Relaxed structures from a DFT study of Sn on Ga's site at the antiphase boundary on (110) in GaAs (F-43m)

They can include metastable forms and reference structures, such as a clean host or a free molecule. Learned potentials proposed many of the starting structures, and made any amorphous part.

A guest at one site (As108Ga107Sn, charge +1), relaxed in r2SCAN:
216
Lattice="0 11.3361 0 -12.0237 0 0 0 0 36.1577" pbc="T T T"
Ga -10.018 3 0.936
Ga -6.012 2.991 0.939
Ga -2.006 3 0.936
As -8.012 4.41 0.933
As -4.012 4.41 0.933
As 0 4.412 0.935
Ga -10.016 8.666 0.939
Ga -6.012 8.667 0.94
Ga -2.008 8.666 0.939
As -8.015 10.083 0.935
As -4.009 10.083 0.935
As 0 10.078 0.923
Ga -8.01 0.158 2.928
Ga -4.014 0.158 2.928
Ga 0 0.186 2.889
Ga -8.005 5.827 2.92
Ga -4.019 5.827 2.92
Ga 0 5.832 2.922
As -10.012 7.236 2.949
As -2.012 7.236 2.949
As -10.013 1.58 2.956
As -6.012 1.578 2.961
As -2.012 1.58 2.956
As -6.012 7.253 2.958
As 0 10.017 4.831
Ga -10.015 3.053 4.919
Ga -2.01 3.053 4.919
As -8.005 4.441 4.936
As -4.02 4.441 4.936
As 0 4.443 4.938
As -8.012 10.098 4.939
As -4.013 10.098 4.939
Ga -6.012 3.013 4.955
Ga -9.98 8.648 4.954
Ga -2.044 8.648 4.954
Ga -6.012 8.676 4.963
As -6.012 1.509 6.938
As -9.915 1.578 6.936
As -2.11 1.579 6.936
As -10.019 7.156 6.937
As -6.012 7.168 6.938
As -2.005 7.156 6.937
Ga -7.979 0.02 7.044
Ga -4.045 0.02 7.044
Ga -8.009 5.706 7.042
Ga -4.015 5.706 7.042
Ga 0 5.707 7.042
Sn 0 0.021 7.059
Ga -8.002 4.224 8.956
Ga -4.022 4.224 8.956
Ga 0 4.221 8.95
As -6.012 8.414 9.05
Ga -8.003 9.882 8.959
Ga -4.021 9.882 8.959
As -10.012 2.776 9.073
As -6.012 2.753 9.053
As -2.012 2.776 9.073
As -9.984 8.39 9.056
As -2.04 8.39 9.056
Ga 0 9.746 9.117
Ga -10.003 1.237 11.031
Ga -6.012 1.24 11.026
Ga -2.022 1.237 11.031
As 0 5.489 11.049
Ga -10.013 6.887 11.044
Ga -6.012 6.91 11.033
Ga -2.011 6.886 11.045
As -8.011 11.157 11.049
As -4.014 11.157 11.049
As -8.007 5.49 11.054
As -4.018 5.49 11.054
As 0 11.178 11.08
As -10.019 2.673 13.023
As -6.012 2.669 13.024
As -2.005 2.673 13.023
As -10.018 8.341 13.024
As -6.012 8.344 13.025
As -2.006 8.341 13.024
Ga -8.012 4.086 13.057
Ga -4.012 4.086 13.057
Ga 0 4.086 13.055
Ga -8.015 9.757 13.058
Ga -4.009 9.757 13.058
Ga 0 9.751 13.075
Ga -10.019 1.253 15.041
Ga -6.012 1.252 15.04
Ga -2.006 1.253 15.041
As -8.016 5.505 15.045
As -4.009 5.505 15.046
As 0 5.505 15.044
Ga -10.02 6.919 15.04
Ga -6.012 6.921 15.04
Ga -2.005 6.919 15.04
As -8.016 11.174 15.046
As -4.008 11.174 15.046
As 0 11.176 15.054
As -10.02 2.672 17.042
As -6.012 2.671 17.041
As -2.004 2.672 17.042
Ga -8.016 4.087 17.047
Ga -4.009 4.087 17.047
Ga 0 4.087 17.046
As -10.02 8.338 17.042
As -6.012 8.339 17.042
As -2.004 8.338 17.042
Ga -8.016 9.754 17.047
Ga -4.008 9.754 17.047
Ga 0 9.753 17.051
As -8.016 5.506 19.038
As -4.008 5.506 19.038
As 0 5.506 19.037
As -8.016 11.174 19.037
As -4.008 11.174 19.037
As 0 11.174 19.04
Ga -10.02 1.252 19.053
Ga -6.012 1.252 19.053
Ga -2.004 1.252 19.053
Ga -10.02 6.92 19.054
Ga -6.012 6.92 19.053
Ga -2.004 6.92 19.054
Ga -8.016 4.087 21.035
Ga -4.008 4.087 21.035
Ga 0 4.087 21.034
Ga -8.016 9.755 21.034
Ga -4.008 9.755 21.034
Ga 0 9.755 21.036
As -10.02 2.673 21.058
As -6.012 2.673 21.059
As -2.004 2.673 21.058
As -10.02 8.341 21.059
As -6.012 8.341 21.059
As -2.004 8.341 21.059
As -8.016 5.492 23.03
As -4.008 5.492 23.03
As 0 5.492 23.03
As -8.016 11.16 23.03
As -4.008 11.16 23.03
As 0 11.161 23.031
Ga -10.02 1.233 23.057
Ga -6.012 1.232 23.057
Ga -2.004 1.233 23.057
Ga -10.02 6.9 23.057
Ga -6.012 6.901 23.057
Ga -2.004 6.9 23.057
As -10.02 2.756 25.018
As -6.012 2.756 25.018
As -2.004 2.756 25.018
As -10.02 8.424 25.018
As -6.012 8.424 25.018
As -2.004 8.424 25.018
Ga -8.016 4.206 25.122
Ga -4.008 4.206 25.122
Ga 0 4.206 25.122
Ga -8.016 9.874 25.122
Ga -4.008 9.874 25.122
Ga 0 9.874 25.122
Ga -8.016 0.045 27.014
Ga -4.008 0.045 27.014
Ga 0 0.045 27.014
Ga -8.016 5.713 27.014
Ga -4.008 5.713 27.014
Ga 0 5.713 27.014
As -10.02 1.496 27.119
As -6.012 1.495 27.119
As -2.004 1.496 27.119
As -10.02 7.163 27.119
As -6.012 7.164 27.119
As -2.004 7.163 27.119
Ga -10.02 3.019 29.078
Ga -6.012 3.018 29.079
Ga -2.004 3.019 29.078
As -8.016 4.427 29.106
As -4.008 4.427 29.106
As 0 4.427 29.106
Ga -10.02 8.687 29.078
Ga -6.012 8.687 29.079
Ga -2.004 8.687 29.078
As -8.016 10.095 29.106
As -4.008 10.095 29.106
As 0 10.095 29.105
Ga -8.016 0.164 31.102
Ga -4.008 0.164 31.102
Ga 0 0.164 31.099
As -10.02 1.578 31.078
As -6.012 1.578 31.078
As -2.004 1.578 31.078
Ga -8.016 5.832 31.101
Ga -4.008 5.832 31.101
Ga 0 5.832 31.102
As -10.02 7.246 31.078
As -6.012 7.246 31.078
As -2.004 7.246 31.078
Ga -10.02 3 33.082
Ga -6.012 2.998 33.083
Ga -2.004 3 33.082
As -8.016 4.413 33.099
As -4.009 4.413 33.099
As 0 4.414 33.1
Ga -10.019 8.666 33.083
Ga -6.012 8.666 33.084
Ga -2.005 8.666 33.083
As -8.016 10.08 33.1
As -4.008 10.08 33.1
As 0 10.079 33.096
Ga -8.016 0.163 35.09
Ga -4.008 0.163 35.09
Ga 0 0.165 35.082
As -10.02 1.579 35.094
As -6.012 1.577 35.094
As -2.004 1.579 35.094
Ga -8.015 5.831 35.091
Ga -4.009 5.831 35.091
Ga 0 5.832 35.091
As -10.019 7.247 35.096
As -6.012 7.248 35.097
As -2.005 7.247 35.096

A guest at one site (As108Ga107Sn, charge +1), relaxed in r2SCAN:
216
Lattice="0 11.3361 0 -12.0237 0 0 0 0 36.1577" pbc="T T T"
Ga -10.02 3.018 0.892
Ga -6.006 2.992 0.94
Ga -2.01 2.992 0.94
As -8.008 4.413 0.931
As -4.008 4.412 0.937
As -0.007 4.413 0.931
Ga -10.02 8.662 0.94
Ga -6.001 8.66 0.934
Ga -2.014 8.66 0.934
As -8.009 10.069 0.926
As -4.008 10.085 0.933
As -0.006 10.069 0.926
As -10.019 1.5 2.849
Ga -7.973 0.123 2.93
Ga -4.007 0.148 2.938
Ga -0.041 0.123 2.93
Ga -4.007 5.824 2.93
Ga -8.007 5.861 2.894
Ga -0.008 5.862 2.894
As -6.005 1.578 2.962
As -2.01 1.578 2.962
As -10.019 7.256 2.967
As -5.999 7.258 2.962
As -2.016 7.258 2.962
As -4.008 4.441 4.95
As -7.905 4.513 4.948
As -0.111 4.513 4.947
Sn -10.02 3.003 4.98
Ga -5.972 2.989 4.972
Ga -2.043 2.989 4.972
Ga -10.019 8.682 4.976
Ga -6.006 8.68 4.975
Ga -2.009 8.68 4.975
As -8.013 10.09 4.95
As -4.007 10.097 4.95
As -0.001 10.09 4.95
As -10.019 7.175 6.949
As -6.002 1.5 6.951
As -2.012 1.5 6.951
As -6.002 7.177 6.955
As -2.013 7.177 6.955
Ga -7.96 0.002 7.063
Ga -4.007 0.032 7.053
Ga -0.054 0.001 7.063
As -10.019 1.401 7.066
Ga -8.007 5.739 7.093
Ga -4.007 5.709 7.06
Ga -0.007 5.739 7.093
Ga -8.005 4.207 8.966
Ga -4.008 4.211 8.959
Ga -0.01 4.206 8.966
Ga -8.006 9.861 8.977
Ga -4.008 9.884 8.964
Ga -0.009 9.861 8.978
As -10.019 2.766 9.095
As -6.007 2.753 9.058
As -2.008 2.753 9.058
As -10.02 8.424 9.059
As -6.001 8.42 9.066
As -2.015 8.42 9.067
Ga -6.011 1.237 11.032
Ga -2.005 1.237 11.032
Ga -10.02 6.903 11.03
Ga -6.007 6.9 11.034
Ga -2.008 6.9 11.034
Ga -10.02 1.23 11.055
As -8.015 5.495 11.051
As -4.008 5.488 11.051
As 0 5.495 11.051
As -8.014 11.163 11.052
As -4.008 11.165 11.051
As -0.001 11.163 11.052
As -10.02 2.678 13.034
As -6.013 2.675 13.023
As -2.004 2.675 13.023
As -10.02 8.343 13.021
As -6.011 8.343 13.023
As -2.005 8.343 13.023
Ga -8.015 4.091 13.056
Ga -4.008 4.088 13.056
Ga -0.002 4.091 13.056
Ga -8.015 9.756 13.056
Ga -4.008 9.759 13.054
Ga -0.001 9.756 13.056
Ga -10.02 1.253 15.044
Ga -6.013 1.254 15.037
Ga -2.004 1.254 15.037
As -8.016 5.509 15.045
As -4.009 5.508 15.044
As -0.001 5.509 15.045
Ga -10.02 6.923 15.037
Ga -6.012 6.923 15.038
Ga -2.005 6.923 15.038
As -8.016 11.175 15.045
As -4.009 11.176 15.044
As -0.001 11.175 15.045
As -10.021 2.674 17.043
As -6.013 2.673 17.039
As -2.005 2.673 17.039
Ga -8.017 4.089 17.043
Ga -4.009 4.089 17.043
Ga -0.002 4.089 17.043
As -10.021 8.341 17.04
As -6.013 8.341 17.04
As -2.006 8.341 17.04
Ga -8.017 9.756 17.044
Ga -4.009 9.757 17.043
Ga -0.001 9.756 17.044
Ga -6.014 1.254 19.049
Ga -2.005 1.254 19.049
As -8.017 5.508 19.035
As -4.009 5.507 19.035
As -0.002 5.508 19.035
Ga -10.021 6.922 19.049
Ga -6.013 6.922 19.05
Ga -2.006 6.922 19.05
As -8.017 11.176 19.035
As -4.009 11.176 19.035
As -0.002 11.176 19.035
Ga -10.021 1.254 19.051
Ga -8.017 4.089 21.031
Ga -4.01 4.088 21.031
Ga -0.002 4.089 21.031
Ga -8.018 9.756 21.031
Ga -4.01 9.757 21.031
Ga -0.002 9.756 21.031
As -10.022 2.675 21.057
As -6.014 2.674 21.056
As -2.006 2.674 21.056
As -10.022 8.342 21.056
As -6.013 8.342 21.056
As -2.006 8.343 21.056
As -8.018 5.494 23.028
As -4.01 5.493 23.028
As -0.002 5.494 23.028
As -8.018 11.161 23.028
As -4.01 11.161 23.028
As -0.002 11.161 23.028
Ga -10.022 1.233 23.053
Ga -6.014 1.233 23.053
Ga -2.006 1.233 23.053
Ga -10.022 6.902 23.053
Ga -6.014 6.902 23.053
Ga -2.006 6.902 23.053
As -10.022 2.756 25.014
As -6.014 2.756 25.015
As -2.006 2.756 25.015
As -10.022 8.424 25.015
As -6.014 8.424 25.015
As -2.006 8.424 25.015
Ga -8.018 4.206 25.117
Ga -4.01 4.206 25.117
Ga -0.002 4.206 25.117
Ga -8.018 9.874 25.117
Ga -4.01 9.874 25.117
Ga -0.002 9.874 25.117
Ga -8.017 0.045 27.01
Ga -4.01 0.045 27.01
Ga -0.002 0.045 27.01
Ga -8.017 5.713 27.01
Ga -4.01 5.712 27.01
Ga -0.002 5.713 27.01
As -10.021 1.495 27.114
As -6.014 1.495 27.116
As -2.006 1.495 27.116
As -10.021 7.163 27.116
As -6.013 7.163 27.116
As -2.006 7.163 27.115
Ga -10.021 3.018 29.071
Ga -6.013 3.017 29.075
Ga -2.005 3.017 29.075
As -8.017 4.426 29.103
As -4.009 4.425 29.103
As -0.001 4.426 29.103
Ga -10.021 8.685 29.074
Ga -6.013 8.685 29.074
Ga -2.006 8.685 29.074
As -8.017 10.093 29.103
As -4.009 10.094 29.103
As -0.002 10.093 29.102
Ga -8.016 0.161 31.097
Ga -4.009 0.162 31.098
Ga -0.002 0.161 31.097
As -10.021 1.575 31.069
As -6.013 1.576 31.075
As -2.005 1.576 31.075
Ga -8.017 5.831 31.097
Ga -4.009 5.83 31.098
Ga -0.001 5.831 31.096
As -10.021 7.245 31.076
As -6.012 7.245 31.075
As -2.006 7.245 31.075
Ga -10.02 2.998 33.067
Ga -6.013 2.996 33.078
Ga -2.004 2.996 33.078
As -8.016 4.411 33.095
As -4.008 4.409 33.096
As -0.001 4.411 33.095
Ga -10.02 8.665 33.08
Ga -6.011 8.664 33.079
Ga -2.006 8.664 33.079
As -8.016 10.078 33.097
As -4.008 10.08 33.098
As -0.001 10.078 33.097
Ga -8.011 0.161 35.086
Ga -4.008 0.163 35.088
Ga -0.005 0.161 35.086
As -10.02 1.573 35.076
As -6.011 1.579 35.094
As -2.005 1.579 35.094
Ga -8.014 5.832 35.083
Ga -4.008 5.824 35.086
Ga -0.002 5.832 35.083
As -10.02 7.245 35.095
As -6.008 7.243 35.092
As -2.008 7.243 35.092

A guest at one site (As108Ga107Sn, charge +1), relaxed in r2SCAN:
216
Lattice="0 11.3361 0 -12.0237 0 0 0 0 36.1577" pbc="T T T"
As 0 9.994 0.823
Ga -10.01 3.025 0.91
Ga -6.012 2.986 0.945
Ga -2.014 3.025 0.91
As -8.003 4.422 0.937
As -4.021 4.422 0.937
As 0 4.419 0.942
Ga -9.977 8.62 0.943
Ga -2.047 8.62 0.943
As -8.01 10.077 0.936
As -4.014 10.077 0.936
Ga -6.012 8.648 0.951
Ga -7.977 0.127 2.946
Ga -4.047 0.127 2.946
Sn 0 0.151 2.946
Ga -8.009 5.821 2.947
Ga -4.015 5.821 2.947
Ga 0 5.823 2.947
As -6.012 1.585 2.975
As -9.908 1.66 2.976
As -2.117 1.66 2.975
As -10.017 7.236 2.974
As -6.012 7.246 2.974
As -2.007 7.236 2.974
Ga -10.011 3.048 5.029
Ga -6.012 3.01 4.991
Ga -2.014 3.048 5.029
As -8.003 4.439 4.962
As -4.021 4.439 4.962
As 0 4.436 4.958
Ga -9.976 8.642 4.993
Ga -2.048 8.642 4.993
Ga -6.012 8.672 4.984
As -8.011 10.095 4.963
As -4.014 10.095 4.963
As -0.001 10.009 5.077
As -10.012 1.5 6.961
As -6.012 1.497 6.953
As -2.012 1.5 6.961
As -10.013 7.15 6.965
As -6.012 7.171 6.957
As -2.011 7.151 6.965
Ga -8.01 0.041 7.065
Ga -4.014 0.04 7.065
Ga 0 0.072 7.113
Ga -8.003 5.708 7.07
Ga -4.021 5.708 7.07
Ga 0 5.708 7.066
Ga -8.01 4.205 8.964
Ga -4.014 4.206 8.964
Ga 0 4.207 8.964
Ga -8.015 9.877 8.963
Ga -4.009 9.877 8.963
Ga 0 9.869 8.981
As -10.018 2.759 9.064
As -6.012 2.75 9.061
As -2.006 2.759 9.064
As -10.017 8.424 9.059
As -6.012 8.427 9.06
As -2.007 8.424 9.059
Ga -10.019 1.235 11.032
Ga -6.012 1.232 11.03
Ga -2.005 1.235 11.032
As -8.015 5.495 11.048
As -4.009 5.495 11.048
As 0 5.495 11.048
Ga -10.019 6.903 11.03
Ga -6.012 6.905 11.029
Ga -2.005 6.903 11.03
As -8.017 11.162 11.049
As -4.007 11.162 11.049
As 0 11.164 11.058
As -10.019 2.677 13.021
As -6.012 2.676 13.019
As -2.004 2.677 13.021
As -10.02 8.343 13.021
As -6.012 8.344 13.02
As -2.004 8.343 13.021
Ga -8.015 4.091 13.051
Ga -4.009 4.091 13.051
Ga 0 4.091 13.051
Ga -8.016 9.757 13.052
Ga -4.008 9.757 13.052
Ga 0 9.756 13.057
Ga -10.019 1.255 15.033
Ga -6.012 1.255 15.033
Ga -2.004 1.255 15.033
As -8.015 5.508 15.041
As -4.008 5.509 15.041
As 0 5.509 15.041
Ga -10.019 6.922 15.034
Ga -6.012 6.923 15.033
Ga -2.004 6.922 15.034
As -8.016 11.177 15.041
As -4.008 11.177 15.041
As 0 11.177 15.044
As -10.019 2.674 17.037
As -6.012 2.674 17.036
As -2.004 2.674 17.037
Ga -8.015 4.089 17.039
Ga -4.008 4.089 17.039
Ga 0 4.089 17.039
As -10.019 8.342 17.037
As -6.012 8.342 17.037
As -2.004 8.342 17.037
Ga -8.016 9.757 17.039
Ga -4.008 9.757 17.039
Ga 0 9.757 17.04
Ga -10.019 1.255 19.045
Ga -6.012 1.255 19.045
Ga -2.004 1.255 19.045
As -8.015 5.509 19.032
As -4.008 5.509 19.032
As 0 5.508 19.032
Ga -10.019 6.923 19.045
Ga -6.012 6.923 19.045
Ga -2.004 6.923 19.045
As -8.016 11.176 19.032
As -4.008 11.177 19.032
As 0 11.177 19.032
Ga -8.015 4.089 21.026
Ga -4.008 4.089 21.026
Ga 0 4.09 21.026
Ga -8.016 9.757 21.026
Ga -4.008 9.757 21.026
Ga 0 9.757 21.026
As -10.019 2.676 21.053
As -6.012 2.675 21.053
As -2.004 2.676 21.053
As -10.019 8.343 21.053
As -6.012 8.344 21.053
As -2.004 8.343 21.053
Ga -10.019 1.235 23.048
Ga -6.012 1.234 23.048
Ga -2.004 1.235 23.048
As -8.015 5.494 23.024
As -4.008 5.494 23.024
As 0 5.494 23.024
Ga -10.019 6.902 23.048
Ga -6.012 6.903 23.048
Ga -2.004 6.902 23.048
As -8.016 11.162 23.024
As -4.008 11.162 23.024
As 0 11.163 23.023
As -10.019 2.757 25.011
As -6.012 2.757 25.012
As -2.004 2.757 25.011
As -10.019 8.425 25.012
As -6.012 8.425 25.012
As -2.004 8.425 25.011
Ga -8.015 4.207 25.112
Ga -4.008 4.207 25.112
Ga 0 4.207 25.113
Ga -8.016 9.875 25.113
Ga -4.008 9.875 25.113
Ga 0 9.875 25.111
Ga -8.016 0.046 27.006
Ga -4.008 0.045 27.006
Ga 0 0.046 27.002
Ga -8.015 5.713 27.005
Ga -4.008 5.713 27.005
Ga 0 5.713 27.005
As -10.02 1.496 27.112
As -6.012 1.496 27.112
As -2.004 1.496 27.112
As -10.019 7.163 27.112
As -6.012 7.164 27.112
As -2.004 7.163 27.112
Ga -10.019 3.019 29.069
Ga -6.012 3.017 29.07
Ga -2.004 3.019 29.069
As -8.015 4.426 29.099
As -4.008 4.426 29.099
As 0 4.427 29.1
Ga -10.019 8.684 29.069
Ga -6.012 8.685 29.07
Ga -2.004 8.684 29.069
As -8.016 10.093 29.099
As -4.008 10.093 29.099
As 0 10.092 29.093
Ga -8.016 0.161 31.093
Ga -4.008 0.161 31.093
Ga 0 0.163 31.082
As -10.019 1.576 31.07
As -6.012 1.574 31.071
As -2.004 1.576 31.07
Ga -8.014 5.829 31.094
Ga -4.009 5.829 31.094
Ga 0 5.83 31.095
As -10.019 7.243 31.072
As -6.012 7.245 31.073
As -2.005 7.243 31.072
Ga -10.018 2.997 33.072
Ga -6.012 2.989 33.075
Ga -2.006 2.997 33.072
As -8.012 4.407 33.092
As -4.012 4.407 33.092
As 0 4.409 33.095
Ga -10.015 8.662 33.075
Ga -6.012 8.664 33.077
Ga -2.009 8.662 33.075
As -8.015 10.08 33.095
As -4.008 10.079 33.094
As 0 10.074 33.078
Ga 0 0.183 35.042
Ga -8.01 0.155 35.087
Ga -4.014 0.155 35.087
As -10.012 1.578 35.091
As -6.012 1.576 35.096
As -2.012 1.578 35.09
Ga -8.005 5.823 35.081
Ga -4.019 5.823 35.081
Ga 0 5.824 35.087
As -10.013 7.232 35.084
As -6.012 7.25 35.091
As -2.011 7.232 35.084

A guest at one site (As108Ga107Sn, charge +1), relaxed in r2SCAN:
216
Lattice="0 11.3361 0 -12.0237 0 0 0 0 36.1577" pbc="T T T"
Sn -10.02 2.988 0.964
Ga -5.972 2.961 0.962
Ga -2.045 2.961 0.962
As -4.008 4.419 0.95
As -7.903 4.494 0.95
As -0.114 4.494 0.95
Ga -10.02 8.657 0.962
Ga -6.005 8.654 0.962
Ga -2.011 8.654 0.962
As -8.014 10.069 0.95
As -4.008 10.078 0.95
As -0.003 10.069 0.95
Ga -7.973 0.118 2.965
Ga -4.008 0.146 2.957
Ga -0.043 0.118 2.965
As -6.006 1.575 2.988
As -2.01 1.575 2.988
Ga -4.008 5.821 2.964
Ga -8.007 5.86 3
Ga -0.009 5.86 3
As -10.02 7.254 2.983
As -5.999 7.257 2.988
As -2.017 7.257 2.988
As -10.02 1.492 3.099
Ga -10.02 3.037 5.042
Ga -6.006 3.012 4.996
Ga -2.01 3.012 4.996
As -8.009 4.426 4.968
As -4.008 4.427 4.964
As -0.007 4.426 4.968
Ga -10.02 8.682 4.998
Ga -6.001 8.681 5.002
Ga -2.015 8.681 5.002
As -8.01 10.084 4.976
As -4.008 10.101 4.967
As -0.007 10.083 4.976
As -10.02 1.493 6.972
As -6.011 1.498 6.956
As -2.005 1.498 6.956
As -10.02 7.163 6.955
As -6.009 7.162 6.958
As -2.008 7.162 6.958
Ga -8.011 0.045 7.068
Ga -4.008 0.046 7.066
Ga -0.006 0.045 7.068
Ga -8.015 5.715 7.069
Ga -4.008 5.708 7.066
Ga -0.002 5.715 7.069
Ga -8.015 4.208 8.963
Ga -4.008 4.206 8.961
Ga -0.001 4.208 8.963
Ga -8.016 9.874 8.961
Ga -4.008 9.876 8.96
Ga -0.001 9.874 8.961
As -10.02 2.759 9.068
As -6.013 2.757 9.059
As -2.004 2.757 9.058
As -10.02 8.425 9.056
As -6.011 8.424 9.058
As -2.005 8.424 9.058
Ga -10.02 1.234 11.031
Ga -6.012 1.235 11.026
Ga -2.004 1.235 11.026
As -8.016 5.496 11.047
As -4.008 5.495 11.046
As -0.001 5.496 11.047
Ga -10.02 6.904 11.025
Ga -6.012 6.904 11.026
Ga -2.005 6.904 11.026
As -8.016 11.162 11.046
As -4.008 11.163 11.046
As 0 11.162 11.046
As -10.02 2.677 13.02
As -6.012 2.676 13.017
As -2.004 2.676 13.017
Ga -8.016 4.091 13.048
Ga -4.008 4.09 13.047
Ga -0.001 4.091 13.048
As -10.02 8.344 13.018
As -6.012 8.345 13.018
As -2.005 8.345 13.018
Ga -8.016 9.758 13.048
Ga -4.008 9.759 13.048
Ga -0.001 9.758 13.048
Ga -10.02 1.255 15.031
Ga -6.012 1.256 15.029
Ga -2.004 1.256 15.029
As -8.016 5.509 15.039
As -4.008 5.509 15.038
As -0.001 5.509 15.039
Ga -10.02 6.923 15.029
Ga -6.012 6.923 15.029
Ga -2.005 6.923 15.029
As -8.016 11.177 15.039
As -4.008 11.178 15.039
As -0.001 11.177 15.039
As -10.02 2.675 17.035
As -6.012 2.675 17.034
As -2.004 2.675 17.034
Ga -8.016 4.09 17.035
Ga -4.008 4.09 17.035
Ga -0.001 4.09 17.035
As -10.02 8.343 17.034
As -6.012 8.343 17.034
As -2.005 8.343 17.034
Ga -8.016 9.758 17.035
Ga -4.008 9.758 17.035
Ga -0.001 9.758 17.035
Ga -10.02 1.255 19.041
Ga -6.012 1.255 19.041
Ga -2.004 1.255 19.041
As -8.016 5.509 19.029
As -4.008 5.509 19.029
As -0.001 5.509 19.029
Ga -10.02 6.923 19.041
Ga -6.012 6.923 19.041
Ga -2.005 6.923 19.041
As -8.016 11.177 19.029
As -4.008 11.177 19.029
As 0 11.177 19.029
As -10.02 2.676 21.05
Ga -8.016 4.09 21.022
Ga -4.008 4.09 21.022
Ga -0.001 4.09 21.022
Ga -8.016 9.758 21.022
Ga -4.008 9.758 21.022
Ga -0.001 9.758 21.022
As -6.012 2.676 21.05
As -2.004 2.676 21.05
As -10.02 8.344 21.05
As -6.012 8.344 21.05
As -2.005 8.344 21.05
Ga -10.02 1.235 23.043
Ga -6.012 1.235 23.045
Ga -2.004 1.235 23.045
As -8.016 5.495 23.021
As -4.008 5.495 23.022
As -0.001 5.495 23.021
Ga -10.02 6.903 23.044
Ga -6.012 6.903 23.044
Ga -2.005 6.903 23.044
As -8.016 11.163 23.021
As -4.008 11.163 23.021
As 0 11.163 23.021
As -10.02 2.758 25.007
As -6.012 2.758 25.009
As -2.004 2.758 25.009
As -10.02 8.426 25.009
As -6.012 8.426 25.009
As -2.005 8.426 25.009
Ga -8.016 4.208 25.108
Ga -4.008 4.208 25.109
Ga -0.001 4.208 25.108
Ga -8.016 9.875 25.108
Ga -4.008 9.876 25.109
Ga -0.001 9.875 25.108
Ga -8.016 0.045 27.002
Ga -4.008 0.046 27.002
Ga -0.001 0.045 27.002
Ga -8.016 5.715 27.001
Ga -4.008 5.714 27.002
Ga -0.001 5.715 27.001
As -10.02 1.495 27.105
As -6.012 1.496 27.11
As -2.004 1.496 27.11
As -10.02 7.165 27.11
As -6.012 7.165 27.11
As -2.005 7.165 27.11
Ga -10.02 3.019 29.057
Ga -6.012 3.017 29.066
Ga -2.004 3.018 29.066
As -8.016 4.427 29.096
As -4.008 4.424 29.096
As -0.001 4.427 29.096
Ga -10.02 8.686 29.068
Ga -6.011 8.685 29.067
Ga -2.006 8.685 29.067
As -8.015 10.094 29.097
As -4.008 10.096 29.098
As -0.001 10.094 29.097
Ga -8.011 0.16 31.091
Ga -4.008 0.162 31.092
Ga -0.005 0.16 31.091
As -10.02 1.572 31.056
As -6.012 1.578 31.071
As -2.005 1.578 31.071
Ga -8.015 5.832 31.087
Ga -4.008 5.824 31.091
Ga -0.002 5.832 31.087
As -10.02 7.244 31.072
As -6.009 7.242 31.069
As -2.008 7.242 31.069
Ga -10.02 3.017 33.033
Ga -6.007 2.99 33.078
Ga -2.01 2.99 33.078
As -8.009 4.411 33.092
As -4.008 4.41 33.097
As -0.007 4.411 33.092
Ga -10.02 8.66 33.077
Ga -6.002 8.659 33.072
Ga -2.015 8.658 33.072
As -8.01 10.067 33.086
As -4.008 10.084 33.094
As -0.007 10.067 33.086
As -10.02 1.494 34.987
Ga -7.973 0.118 35.092
Ga -4.008 0.145 35.1
Ga -0.043 0.118 35.092
As -6.006 1.576 35.097
As -2.01 1.576 35.097
Ga -4.008 5.82 35.093
Ga -8.007 5.859 35.058
Ga -0.009 5.859 35.057
As -10.02 7.254 35.101
As -5.999 7.256 35.096
As -2.017 7.256 35.096
